Relaxed structures from a DFT study of Al substituting for Cu at the metastable form of the coincidence interface of Al-terminated θ-CuAl2(001) with N-terminated WC-type TaN(0001)

They can include metastable forms and reference structures, such as a clean host or a free molecule. Learned potentials proposed many of the starting structures, and made any amorphous part.

A slab (Al70Cu35N60Ta45), relaxed in r2SCAN with the first 48 atoms held:
210
Lattice="6.0007 6.0007 0 -12.0015 6.0007 0 0 0 35.68" pbc="T T F"
Ta 0.406 1.334 13.439
Ta 2.379 3.336 13.401
Ta -6.038 5.78 13.444
Ta -8.828 6.54 13.379
Ta -4.007 7.711 13.428
Ta -4.772 10.523 13.443
Ta -2.414 2.139 13.466
Ta -5.202 2.934 13.484
Ta -0.398 4.147 13.478
Ta -3.206 4.921 13.535
Ta 4.409 5.306 13.467
Ta 1.585 6.112 13.48
Ta -1.187 6.921 13.515
Ta -6.847 8.548 13.485
Ta -2.041 9.744 13.464
N 0.814 2.938 14.83
N -1.954 3.702 14.823
N -4.922 4.561 14.791
N -7.681 5.395 14.809
N 0.007 5.747 14.82
N -10.389 6.131 14.807
N -2.795 6.582 14.825
N -5.625 7.399 14.766
N 2.019 7.687 14.844
N -8.5 8.133 14.788
N -3.623 9.255 14.849
N -1.195 0.928 14.883
N 2.797 4.888 14.87
N -6.329 10.164 14.871
N -0.79 8.56 15.039
Al -6.528 4.344 15.823
Al -5.279 8.895 15.844
Al -0.747 2.615 15.869
Al 3.145 6.457 15.865
Al -8.828 6.557 15.944
Al -2.45 8.074 15.897
Al -5.905 11.74 15.856
Al 2.391 3.307 15.981
Cu -4.434 6.116 15.994
Al 0.831 8.002 16.276
Cu -2.296 4.646 16.617
Al 0.194 5.395 16.667
Al -6.345 6.666 17.546
Al -4.558 4.31 17.619
Cu -1.106 0.701 17.705
Cu -2.805 2.608 17.842
Cu -3.472 9.281 17.811
Cu -8.477 8.253 17.87
N -1.285 1.008 6.515
N 0.716 3.008 6.51
N -2.081 3.806 6.535
N -4.876 4.603 6.535
N 2.718 5.011 6.513
N -7.678 5.402 6.508
N -0.08 5.806 6.534
N -10.485 6.207 6.499
N -2.877 6.602 6.536
N -5.68 7.405 6.512
N 1.92 7.806 6.534
N -8.483 8.209 6.498
N -0.877 8.601 6.533
N -3.679 9.405 6.512
N -6.485 10.209 6.506
Ta 0.368 1.355 7.565
Ta -2.43 2.154 7.592
Ta -5.227 2.952 7.6
Ta 2.369 3.357 7.561
Ta -0.429 4.154 7.589
Ta -3.226 4.952 7.605
Ta 4.369 5.357 7.573
Ta -6.029 5.753 7.578
Ta 1.571 6.155 7.591
Ta -8.831 6.556 7.553
Ta -1.226 6.951 7.603
Ta -4.029 7.754 7.578
Ta -6.83 8.556 7.566
Ta -2.028 9.753 7.578
Ta -4.831 10.555 7.564
N -1.212 0.933 9.141
N 0.786 2.936 9.135
N 2.791 4.938 9.14
N -7.603 5.325 9.136
N -10.412 6.129 9.124
N -5.606 7.33 9.14
N -8.407 8.135 9.124
N -3.603 9.326 9.14
N -6.409 10.132 9.134
N -2.01 3.734 9.162
N -4.803 4.528 9.163
N -0.008 5.735 9.161
N -2.801 6.525 9.165
N 1.991 7.733 9.161
N -0.803 8.527 9.162
Ta 0.388 1.331 10.542
Ta 2.391 3.334 10.535
Ta -8.81 6.53 10.524
Ta -6.809 8.534 10.546
Ta -4.809 10.529 10.542
Ta -2.409 2.132 10.571
Ta -5.208 2.931 10.581
Ta -0.41 4.133 10.568
Ta -3.208 4.929 10.589
Ta 4.394 5.333 10.554
Ta -6.007 5.731 10.555
Ta 1.593 6.134 10.569
Ta -1.205 6.93 10.585
Ta -4.005 7.725 10.554
Ta -2.004 9.727 10.557
N -1.21 0.93 11.993
N 0.785 2.931 11.978
N -2.016 3.737 12.025
N -4.814 4.538 12.026
N 2.799 4.939 11.992
N -7.615 5.333 11.98
N -0.011 5.74 12.019
N -10.423 6.135 11.968
N -2.799 6.519 12.025
N -5.626 7.349 11.982
N 1.987 7.739 12.018
N -8.414 8.142 11.964
N -0.809 8.538 12.023
N -3.607 9.33 11.986
N -6.409 10.135 11.997
Cu 1.271 1.341 17.722
Cu 2.111 6.446 18.09
Cu -0.432 3.442 18.182
Cu -6.977 3.911 18.22
Cu -3.822 6.727 18.235
Cu -6.105 9.141 18.188
Al -8.837 5.574 18.512
Al 3.82 4.665 18.899
Al -2.374 4.768 19.241
Al -1.721 7.691 19.209
Al -5.539 11.481 19.316
Al 1.673 2.989 19.614
Al 0.251 5.696 19.554
Al -4.453 2.562 19.73
Al -1.521 1.544 19.813
Al -5.617 5.471 19.813
Al -7.355 7.469 19.893
Al -4.384 8.655 19.916
Cu 2.405 6.388 20.61
Cu -9.631 6.653 20.572
Cu -6.585 3.387 20.684
Cu -0.572 3.614 20.679
Cu -3.519 6.443 20.701
Cu -6.533 9.599 20.666
Al 4.494 5.576 21.81
Al 0.402 1.525 21.907
Al -7.652 5.465 21.87
Al -8.691 8.624 21.941
Al -4.501 10.518 21.921
Al -2.677 2.567 21.966
Al -4.542 4.383 22.007
Al 1.394 4.518 21.986
Al -1.528 5.564 21.95
Al -5.645 7.388 21.953
Al 0.372 7.428 21.975
Al -2.61 8.513 21.95
Cu -6.66 3.467 23.126
Cu -0.593 3.527 23.116
Cu -9.602 6.506 23.131
Cu -3.567 6.471 23.109
Cu 2.389 6.5 23.142
Cu -6.572 9.543 23.133
Al 3.321 4.409 23.99
Al -7.509 7.415 24.069
Al -4.6 8.504 24.147
Al -5.719 11.675 24.124
Al -1.626 1.569 24.168
Al -5.665 5.489 24.207
Al -2.681 4.412 24.269
Al 1.448 2.433 24.429
Al -4.628 2.48 24.361
Al -8.755 4.475 24.384
Al 0.376 5.457 24.392
Al -1.575 7.398 24.365
Cu -6.704 3.384 25.571
Cu -0.587 3.413 25.592
Cu -3.663 6.596 25.564
Al 2.628 6.351 25.864
Al -6.653 9.768 25.891
Cu -6.007 7.179 26.14
Cu -0.77 0.848 26.322
Cu 2.876 3.929 26.282
Cu 0.234 7.166 26.274
Cu -2.878 2.799 26.375
Al -4.741 4.561 26.514
Al -10.462 5.751 26.535
Al -1.755 5.363 26.607
Al -8.44 7.65 26.559
Al -4.075 9.019 26.663
Al -7.671 5.159 26.826
Cu 1.169 2.313 26.989
Cu 0.804 4.913 27.16
Cu -2.015 7.786 27.236
Al -0.876 3.268 28.183
Al 4.032 5.373 28.163
Al -3.952 6.606 28.164
Al -0.063 8.885 28.252
Al 1.973 7.121 28.417
Al -6.499 8.021 28.514
Al 0.221 0.869 28.791
Al 2.811 3.082 28.756
Al -3.495 3.873 28.759
Al -0.582 6.217 28.823
Al -5.128 10.323 28.878
Al -8.965 6.349 28.98
Al -2.543 9.629 28.972
Al -6.197 5.367 29.149

A slab (Al71Cu34N60Ta45), relaxed in r2SCAN with the first 48 atoms held:
210
Lattice="6.0007 6.0007 0 -12.0015 6.0007 0 0 0 35.68" pbc="T T F"
Ta 0.406 1.334 13.439
Ta 2.379 3.336 13.401
Ta -6.038 5.78 13.444
Ta -8.828 6.54 13.379
Ta -4.007 7.711 13.428
Ta -4.772 10.523 13.443
Ta -2.414 2.139 13.466
Ta -5.202 2.934 13.484
Ta -0.398 4.147 13.478
Ta -3.206 4.921 13.535
Ta 4.409 5.306 13.467
Ta 1.585 6.112 13.48
Ta -1.187 6.921 13.515
Ta -6.847 8.548 13.485
Ta -2.041 9.744 13.464
N 0.813 2.938 14.83
N -1.954 3.702 14.824
N -4.922 4.561 14.791
N -7.68 5.395 14.809
N 0.007 5.747 14.82
N -10.389 6.131 14.807
N -2.795 6.582 14.825
N -5.625 7.399 14.766
N 2.019 7.687 14.844
N -8.499 8.133 14.788
N -3.623 9.255 14.849
N -1.195 0.928 14.883
N 2.797 4.888 14.87
N -6.329 10.164 14.871
N -0.79 8.56 15.039
Al -6.528 4.344 15.823
Al -5.279 8.895 15.844
Al -0.747 2.615 15.869
Al 3.145 6.457 15.865
Al -8.827 6.557 15.943
Al -2.45 8.074 15.897
Al -5.905 11.74 15.856
Al 2.391 3.307 15.981
Cu -4.434 6.116 15.994
Al 0.831 8.003 16.276
Cu -2.296 4.646 16.617
Al 0.194 5.395 16.667
Al -6.345 6.666 17.546
Al -4.558 4.31 17.619
Cu -1.106 0.701 17.705
Cu -2.805 2.608 17.842
Cu -3.472 9.281 17.811
Cu -8.476 8.254 17.87
N -1.285 1.008 6.515
N 0.716 3.008 6.51
N -2.081 3.806 6.535
N -4.876 4.602 6.535
N 2.718 5.01 6.513
N -7.678 5.402 6.508
N -0.08 5.806 6.534
N -10.485 6.207 6.499
N -2.877 6.602 6.536
N -5.68 7.405 6.513
N 1.92 7.806 6.534
N -8.482 8.209 6.498
N -0.876 8.601 6.533
N -3.679 9.405 6.512
N -6.485 10.209 6.506
Ta 0.368 1.355 7.565
Ta -2.43 2.154 7.592
Ta -5.227 2.951 7.6
Ta 2.369 3.357 7.561
Ta -0.429 4.154 7.59
Ta -3.226 4.951 7.605
Ta 4.369 5.357 7.573
Ta -6.029 5.753 7.578
Ta 1.571 6.155 7.591
Ta -8.831 6.555 7.553
Ta -1.226 6.951 7.603
Ta -4.029 7.754 7.579
Ta -6.83 8.556 7.566
Ta -2.028 9.753 7.578
Ta -4.831 10.555 7.564
N -1.212 0.933 9.141
N 0.786 2.935 9.135
N 2.791 4.938 9.14
N -7.603 5.324 9.136
N -10.412 6.129 9.124
N -5.606 7.33 9.14
N -8.407 8.135 9.124
N -3.603 9.326 9.14
N -6.409 10.132 9.134
N -2.01 3.733 9.162
N -4.803 4.528 9.163
N -0.008 5.734 9.161
N -2.801 6.525 9.165
N 1.991 7.733 9.161
N -0.803 8.526 9.162
Ta 0.388 1.331 10.541
Ta 2.391 3.334 10.535
Ta -8.81 6.53 10.525
Ta -6.809 8.534 10.547
Ta -4.809 10.529 10.542
Ta -2.409 2.132 10.571
Ta -5.208 2.931 10.581
Ta -0.41 4.133 10.568
Ta -3.208 4.929 10.588
Ta 4.394 5.333 10.554
Ta -6.007 5.731 10.555
Ta 1.593 6.134 10.569
Ta -1.205 6.93 10.585
Ta -4.005 7.725 10.554
Ta -2.004 9.727 10.557
N -1.21 0.93 11.993
N 0.785 2.931 11.978
N -2.015 3.737 12.025
N -4.814 4.537 12.026
N 2.799 4.939 11.992
N -7.615 5.332 11.98
N -0.01 5.74 12.019
N -10.423 6.135 11.968
N -2.799 6.518 12.026
N -5.626 7.348 11.982
N 1.987 7.739 12.019
N -8.414 8.142 11.964
N -0.809 8.538 12.023
N -3.607 9.33 11.986
N -6.409 10.135 11.997
Cu 1.277 1.355 17.741
Cu 2.126 6.442 18.107
Cu -0.423 3.43 18.175
Cu -6.974 3.915 18.204
Cu -3.804 6.714 18.221
Cu -6.111 9.147 18.177
Al -8.822 5.575 18.492
Al 3.841 4.67 18.891
Al -2.367 4.756 19.235
Al -1.714 7.692 19.181
Al -5.523 11.46 19.27
Al 1.687 3.04 19.632
Al 0.252 5.706 19.568
Al -1.536 1.511 19.828
Al -4.376 2.532 19.757
Al -5.599 5.474 19.8
Al -7.339 7.482 19.888
Al -4.423 8.593 19.899
Cu -9.641 6.68 20.508
Cu -6.53 3.363 20.65
Cu -0.566 3.612 20.667
Cu 2.415 6.321 20.662
Cu -3.514 6.428 20.691
Cu -6.536 9.613 20.66
Al -7.662 5.444 21.741
Al 0.391 1.527 21.884
Al 4.468 5.537 21.913
Al -1.523 5.556 21.937
Al -2.585 8.535 21.879
Al -4.505 10.519 21.864
Al -2.656 2.521 21.994
Al -4.509 4.372 21.998
Al -5.675 7.352 21.979
Al 0.405 7.416 22
Al -8.671 8.632 21.984
Al 1.433 4.463 22.069
Cu -9.6 6.518 23.04
Cu -6.616 3.519 23.086
Cu -0.586 3.535 23.113
Cu -3.57 6.479 23.085
Cu -6.575 9.513 23.114
Cu 2.42 6.428 23.209
Al -4.546 8.574 24.071
Al -5.644 11.595 24.135
Al -1.514 1.54 24.166
Al -2.655 4.422 24.24
Al -8.611 4.593 24.201
Al -7.558 7.403 24.159
Al -1.604 7.51 24.235
Al -4.65 2.531 24.337
Al -5.603 5.524 24.303
Al 1.407 2.364 24.431
Al 3.458 4.239 24.403
Al 0.276 5.56 24.368
Cu -3.626 6.561 25.55
Cu -6.733 3.502 25.589
Cu -0.519 3.521 25.618
Al 2.549 6.398 25.664
Cu -5.766 7.694 26.147
Cu -0.271 0.956 26.213
Cu -2.824 2.711 26.188
Al -3.42 9.176 26.302
Al -9.955 6.029 26.367
Al -6.246 10.229 26.431
Al -7.253 5.69 26.535
Al -8.248 8.266 26.573
Cu -1.596 7.494 26.73
Al -4.692 4.461 26.753
Al -2.019 5.104 26.81
Cu 0.862 7.866 26.828
Cu 1.347 2.672 27.141
Cu 3.219 4.614 27.168
Al 0.712 5.161 27.224
Al -1.04 2.884 28.083
Al -3.74 7.083 28.113
Al 2.958 7.003 28.251
Al -1.526 9.409 28.322
Al -6.34 8.133 28.604
Al -4.355 10.125 28.615
Al 0.761 0.813 28.759
Al -8.501 6.177 28.845
Al -0.85 6.61 28.972
Al -7.087 10.889 28.983
Al -5.803 5.461 29.05
Al -9.012 8.856 29.095
Al -5.014 2.792 29.191
Al -3.071 4.662 29.236

A slab (Al70Cu35N60Ta45), relaxed in r2SCAN with the first 48 atoms held:
210
Lattice="6.0007 6.0007 0 -12.0015 6.0007 0 0 0 35.68" pbc="T T F"
Ta 0.406 1.334 13.439
Ta 2.379 3.336 13.401
Ta -6.038 5.78 13.444
Ta -8.828 6.54 13.379
Ta -4.007 7.711 13.428
Ta -4.772 10.523 13.443
Ta -2.414 2.139 13.466
Ta -5.202 2.934 13.484
Ta -0.398 4.147 13.478
Ta -3.206 4.921 13.535
Ta 4.409 5.306 13.467
Ta 1.585 6.112 13.48
Ta -1.187 6.921 13.515
Ta -6.847 8.548 13.485
Ta -2.041 9.744 13.464
N 0.813 2.938 14.83
N -1.954 3.702 14.824
N -4.922 4.561 14.791
N -7.68 5.395 14.809
N 0.007 5.747 14.82
N -10.389 6.131 14.807
N -2.795 6.582 14.825
N -5.625 7.399 14.766
N 2.019 7.687 14.844
N -8.499 8.133 14.788
N -3.623 9.255 14.849
N -1.195 0.928 14.883
N 2.797 4.888 14.87
N -6.329 10.164 14.871
N -0.79 8.56 15.039
Al -6.528 4.344 15.823
Al -5.279 8.895 15.844
Al -0.747 2.615 15.869
Al 3.145 6.457 15.865
Al -8.827 6.557 15.943
Al -2.45 8.074 15.897
Al -5.905 11.74 15.856
Al 2.391 3.307 15.981
Cu -4.434 6.116 15.994
Al 0.831 8.003 16.276
Cu -2.296 4.646 16.617
Al 0.194 5.395 16.667
Al -6.345 6.666 17.546
Al -4.558 4.31 17.619
Cu -1.106 0.701 17.705
Cu -2.805 2.608 17.842
Cu -3.472 9.281 17.811
Cu -8.476 8.254 17.87
N -1.286 1.008 6.515
N 0.716 3.008 6.51
N -2.082 3.806 6.535
N -4.876 4.602 6.535
N 2.718 5.011 6.513
N -7.678 5.402 6.508
N -0.08 5.806 6.534
N -10.485 6.207 6.499
N -2.877 6.602 6.536
N -5.68 7.405 6.512
N 1.92 7.806 6.534
N -8.483 8.209 6.498
N -0.877 8.601 6.533
N -3.679 9.405 6.512
N -6.485 10.209 6.506
Ta 0.368 1.355 7.565
Ta -2.43 2.154 7.592
Ta -5.227 2.952 7.6
Ta 2.369 3.357 7.561
Ta -0.429 4.154 7.589
Ta -3.226 4.952 7.605
Ta 4.369 5.357 7.573
Ta -6.029 5.753 7.578
Ta 1.571 6.155 7.591
Ta -8.831 6.555 7.553
Ta -1.227 6.951 7.603
Ta -4.029 7.754 7.578
Ta -6.831 8.556 7.566
Ta -2.028 9.753 7.578
Ta -4.832 10.555 7.564
N -1.212 0.933 9.141
N 0.786 2.935 9.135
N 2.791 4.938 9.139
N -7.603 5.325 9.136
N -10.412 6.129 9.124
N -5.606 7.33 9.14
N -8.407 8.135 9.124
N -3.603 9.326 9.14
N -6.409 10.132 9.134
N -2.01 3.733 9.162
N -4.803 4.528 9.163
N -0.008 5.734 9.161
N -2.801 6.525 9.165
N 1.991 7.733 9.161
N -0.803 8.527 9.162
Ta 0.388 1.331 10.541
Ta 2.391 3.334 10.535
Ta -8.81 6.53 10.525
Ta -6.809 8.534 10.547
Ta -4.809 10.529 10.542
Ta -2.409 2.132 10.571
Ta -5.208 2.931 10.581
Ta -0.41 4.133 10.568
Ta -3.208 4.929 10.588
Ta 4.394 5.333 10.554
Ta -6.007 5.731 10.555
Ta 1.593 6.134 10.569
Ta -1.205 6.93 10.585
Ta -4.005 7.725 10.554
Ta -2.004 9.727 10.557
N -1.21 0.93 11.993
N 0.785 2.931 11.978
N -2.015 3.737 12.025
N -4.814 4.537 12.026
N 2.799 4.939 11.992
N -7.615 5.332 11.98
N -0.01 5.74 12.019
N -10.423 6.135 11.968
N -2.799 6.518 12.026
N -5.626 7.348 11.982
N 1.987 7.739 12.019
N -8.414 8.142 11.964
N -0.809 8.538 12.023
N -3.607 9.33 11.986
N -6.409 10.135 11.997
Cu 1.279 1.355 17.747
Cu 2.126 6.442 18.109
Cu -0.424 3.429 18.174
Cu -6.973 3.912 18.204
Cu -3.807 6.718 18.22
Cu -6.112 9.147 18.177
Al -8.819 5.574 18.493
Al 3.843 4.669 18.881
Al -2.366 4.765 19.228
Al -1.714 7.69 19.18
Al -5.522 11.459 19.268
Al 1.688 3.056 19.633
Al 0.25 5.701 19.568
Al -1.55 1.499 19.828
Al -4.377 2.53 19.757
Al -5.6 5.477 19.799
Al -7.338 7.488 19.889
Al -4.426 8.6 19.9
Cu -9.643 6.693 20.497
Cu -6.531 3.363 20.645
Cu -0.578 3.604 20.659
Cu 2.403 6.317 20.67
Cu -3.516 6.434 20.688
Cu -6.539 9.618 20.662
Al -7.668 5.447 21.722
Al 0.381 1.518 21.874
Al -1.53 5.548 21.932
Al 4.454 5.538 21.919
Al -2.588 8.542 21.873
Al -4.507 10.523 21.864
Al -2.668 2.505 22.002
Al -4.504 4.377 21.993
Al -5.676 7.36 21.982
Al 0.392 7.413 22.003
Al -8.674 8.644 21.993
Al 1.415 4.464 22.077
Cu -9.6 6.526 23.032
Cu -6.612 3.528 23.075
Cu -0.606 3.513 23.095
Cu -3.572 6.485 23.083
Cu -6.575 9.521 23.12
Cu 2.393 6.428 23.226
Al -4.548 8.578 24.085
Al -5.65 11.619 24.12
Al -1.556 1.525 24.196
Al -2.657 4.42 24.24
Al -8.611 4.595 24.181
Al -7.552 7.408 24.16
Al -1.607 7.529 24.219
Al -4.657 2.544 24.348
Al -5.587 5.534 24.306
Al 1.413 2.389 24.397
Al 3.464 4.284 24.413
Al 0.234 5.524 24.376
Cu -6.725 3.53 25.57
Cu -0.543 3.462 25.578
Cu -3.597 6.574 25.555
Al 2.43 6.402 25.69
Cu -0.266 0.951 26.229
Cu -2.833 2.724 26.218
Cu -5.733 7.691 26.176
Al -9.946 6.063 26.334
Al -3.39 9.202 26.304
Al -6.224 10.227 26.382
Al -7.254 5.701 26.513
Al -8.227 8.281 26.569
Cu -1.559 7.513 26.705
Al -4.66 4.499 26.754
Al -1.912 5.132 26.771
Cu 0.857 7.943 26.886
Cu 0.594 5.29 27.018
Cu 1.367 2.753 27.051
Cu 3.205 4.633 27.113
Al -0.982 2.953 28.062
Al -3.673 7.132 28.124
Al 2.894 7.009 28.246
Al -1.451 9.432 28.289
Al -6.319 8.231 28.608
Al -4.333 10.203 28.592
Al 0.815 0.923 28.737
Al -8.466 6.254 28.821
Al 4.917 5.035 28.887
Al -0.671 6.625 28.877
Al -5.777 5.54 29.019
Al -9.017 8.939 29.046
Al -4.973 2.878 29.241
Al -2.997 4.699 29.209

A slab (Al71Cu34N60Ta45), relaxed in r2SCAN with the first 48 atoms held:
210
Lattice="6.0007 6.0007 0 -12.0015 6.0007 0 0 0 35.68" pbc="T T F"
Ta 0.406 1.334 13.439
Ta 2.379 3.336 13.401
Ta -6.038 5.78 13.444
Ta -8.828 6.54 13.379
Ta -4.007 7.711 13.428
Ta -4.772 10.523 13.443
Ta -2.414 2.139 13.466
Ta -5.202 2.934 13.484
Ta -0.398 4.147 13.478
Ta -3.206 4.921 13.535
Ta 4.409 5.306 13.467
Ta 1.585 6.112 13.48
Ta -1.187 6.921 13.515
Ta -6.847 8.548 13.485
Ta -2.041 9.744 13.464
N 0.813 2.938 14.83
N -1.954 3.702 14.824
N -4.922 4.561 14.791
N -7.68 5.395 14.809
N 0.007 5.747 14.82
N -10.389 6.131 14.807
N -2.795 6.582 14.825
N -5.625 7.399 14.766
N 2.019 7.687 14.844
N -8.499 8.133 14.788
N -3.623 9.255 14.849
N -1.195 0.928 14.883
N 2.797 4.888 14.87
N -6.329 10.164 14.871
N -0.79 8.56 15.039
Al -6.528 4.344 15.823
Al -5.279 8.895 15.844
Al -0.747 2.615 15.869
Al 3.145 6.457 15.865
Al -8.827 6.557 15.943
Al -2.45 8.074 15.897
Al -5.905 11.74 15.856
Al 2.391 3.307 15.981
Cu -4.434 6.116 15.994
Al 0.831 8.003 16.276
Cu -2.296 4.646 16.617
Al 0.194 5.395 16.667
Al -6.345 6.666 17.546
Al -4.558 4.31 17.619
Cu -1.106 0.701 17.705
Cu -2.805 2.608 17.842
Cu -3.472 9.281 17.811
Cu -8.476 8.254 17.87
N -1.285 1.008 6.515
N 0.716 3.008 6.51
N -2.081 3.806 6.535
N -4.876 4.602 6.535
N 2.718 5.01 6.513
N -7.678 5.402 6.508
N -0.08 5.806 6.534
N -10.485 6.207 6.499
N -2.877 6.602 6.536
N -5.68 7.405 6.513
N 1.92 7.806 6.534
N -8.482 8.209 6.498
N -0.876 8.601 6.533
N -3.679 9.405 6.512
N -6.485 10.209 6.506
Ta 0.368 1.355 7.565
Ta -2.43 2.154 7.592
Ta -5.227 2.951 7.6
Ta 2.369 3.357 7.561
Ta -0.429 4.154 7.59
Ta -3.226 4.951 7.605
Ta 4.369 5.357 7.573
Ta -6.029 5.753 7.578
Ta 1.571 6.155 7.591
Ta -8.831 6.555 7.553
Ta -1.226 6.951 7.603
Ta -4.029 7.754 7.579
Ta -6.83 8.556 7.566
Ta -2.028 9.753 7.578
Ta -4.831 10.555 7.564
N -1.212 0.933 9.141
N 0.786 2.935 9.135
N 2.791 4.938 9.14
N -7.603 5.325 9.136
N -10.412 6.129 9.124
N -5.606 7.33 9.14
N -8.407 8.135 9.125
N -3.603 9.326 9.14
N -6.409 10.132 9.134
N -2.01 3.733 9.162
N -4.803 4.528 9.163
N -0.008 5.734 9.161
N -2.801 6.525 9.165
N 1.991 7.733 9.161
N -0.803 8.526 9.162
Ta 0.388 1.331 10.542
Ta 2.391 3.334 10.535
Ta -8.81 6.53 10.525
Ta -6.809 8.534 10.547
Ta -4.809 10.529 10.542
Ta -2.409 2.132 10.571
Ta -5.208 2.931 10.581
Ta -0.411 4.133 10.568
Ta -3.208 4.929 10.588
Ta 4.394 5.333 10.555
Ta -6.007 5.731 10.555
Ta 1.593 6.134 10.57
Ta -1.205 6.93 10.585
Ta -4.006 7.725 10.554
Ta -2.004 9.727 10.557
N -1.211 0.93 11.993
N 0.785 2.931 11.978
N -2.016 3.737 12.025
N -4.814 4.538 12.027
N 2.799 4.939 11.992
N -7.615 5.332 11.98
N -0.01 5.74 12.019
N -10.423 6.135 11.968
N -2.799 6.518 12.026
N -5.626 7.348 11.982
N 1.987 7.739 12.019
N -8.415 8.142 11.964
N -0.809 8.538 12.023
N -3.607 9.33 11.986
N -6.409 10.135 11.997
Cu 1.285 1.336 17.745
Cu 2.151 6.437 18.12
Cu -0.426 3.433 18.161
Cu -6.976 3.911 18.209
Cu -3.82 6.734 18.223
Cu -6.104 9.142 18.196
Al -8.818 5.569 18.481
Al 3.855 4.659 18.889
Al -2.354 4.794 19.195
Al -1.71 7.684 19.187
Al -5.53 11.465 19.293
Al 1.677 3.066 19.601
Al 0.264 5.693 19.553
Al -1.578 1.502 19.828
Al -4.354 2.55 19.773
Al -5.602 5.465 19.799
Al -7.326 7.499 19.888
Al -4.408 8.621 19.919
Cu -9.633 6.713 20.459
Cu -0.603 3.602 20.632
Cu -6.527 3.355 20.657
Cu 2.411 6.321 20.683
Cu -3.519 6.425 20.682
Cu -6.533 9.619 20.716
Al -7.65 5.434 21.72
Al 0.384 1.514 21.808
Al -1.528 5.546 21.907
Al -2.578 8.517 21.888
Al -4.508 10.54 21.886
Al -4.511 4.37 21.997
Al 1.385 4.482 22.029
Al 4.478 5.567 21.968
Al -5.675 7.346 21.969
Al 0.397 7.395 21.977
Al -8.648 8.693 21.966
Al -2.67 2.461 22.061
Cu -9.544 6.548 22.954
Cu -6.636 3.52 23.105
Cu -0.647 3.502 23.077
Cu -3.555 6.46 23.083
Cu -6.555 9.574 23.205
Cu 2.41 6.44 23.266
Al 1.388 2.493 24.149
Al -4.541 8.49 24.059
Al -8.685 4.563 24.192
Al -7.538 7.447 24.175
Al -1.568 7.468 24.244
Al -5.536 11.739 24.201
Al -4.666 2.53 24.27
Al -2.663 4.431 24.252
Al -5.624 5.524 24.275
Al 0.296 5.464 24.317
Al -1.53 1.513 24.387
Al 3.4 4.348 24.368
Cu -3.552 6.456 25.547
Cu -6.739 3.496 25.58
Cu -0.725 3.557 25.623
Al 2.34 6.348 25.853
Al -6.295 9.735 25.902
Cu -3.075 2.795 26.138
Cu -5.687 7.392 26.158
Cu 0.524 1.514 26.263
Cu 1.618 3.85 26.255
Al -3.469 8.982 26.322
Al -8.789 8.029 26.439
Al -10.16 5.526 26.531
Al -7.435 5.689 26.459
Cu -1.637 7.438 26.757
Al -4.844 4.713 26.863
Cu 0.179 5.678 26.933
Cu 3.738 4.681 26.964
Al -2.163 5.029 27.125
Al 0.755 8.069 27.163
Al -1.599 1.065 27.463
Al -0.136 3.4 28.14
Al -3.78 7.061 28.246
Al -1.497 9.528 28.211
Al -6.526 8.162 28.37
Al 0.866 0.874 28.74
Al -2.956 3.062 28.695
Al 2.683 3.157 28.767
Al -8.536 6.302 28.816
Al -4.196 9.973 28.765
Al -6.79 10.782 28.839
Al -0.795 6.812 29.052
Al -5.932 5.59 29.189
Al -5.364 3.011 29.747
